Relaxed surfaces of NdCBr (C2/m)

Miller indices refer to the conventional cell with roughly a = 7.2 Å, b = 4.0 Å, c = 10.1 Å, beta = 94.5°. A slab's termination, or an adsorbate's site, needn't be the most stable one. Unless it was free, the lattice is the bulk crystal's, which may come from another functional.

A (001) slab (4 Br, 4 C and 4 Nd atoms), relaxed in r2SCAN+rVV10:
12
Lattice="3.9392 0 0 -1.9696 3.6281 0 0 0 32.3702" pbc="T T F"
Br 0 1.522 7.758
Nd 1.97 2.681 9.672
C 1.97 0.53 10.834
C 0 3.059 11.56
Nd 0 0.909 12.722
Br 1.97 2.07 14.632
Br 0 0.764 17.739
Nd 1.97 1.926 19.648
C 0 3.403 20.81
C 0 2.304 21.536
Nd 0 0.153 22.698
Br 1.97 1.312 24.612
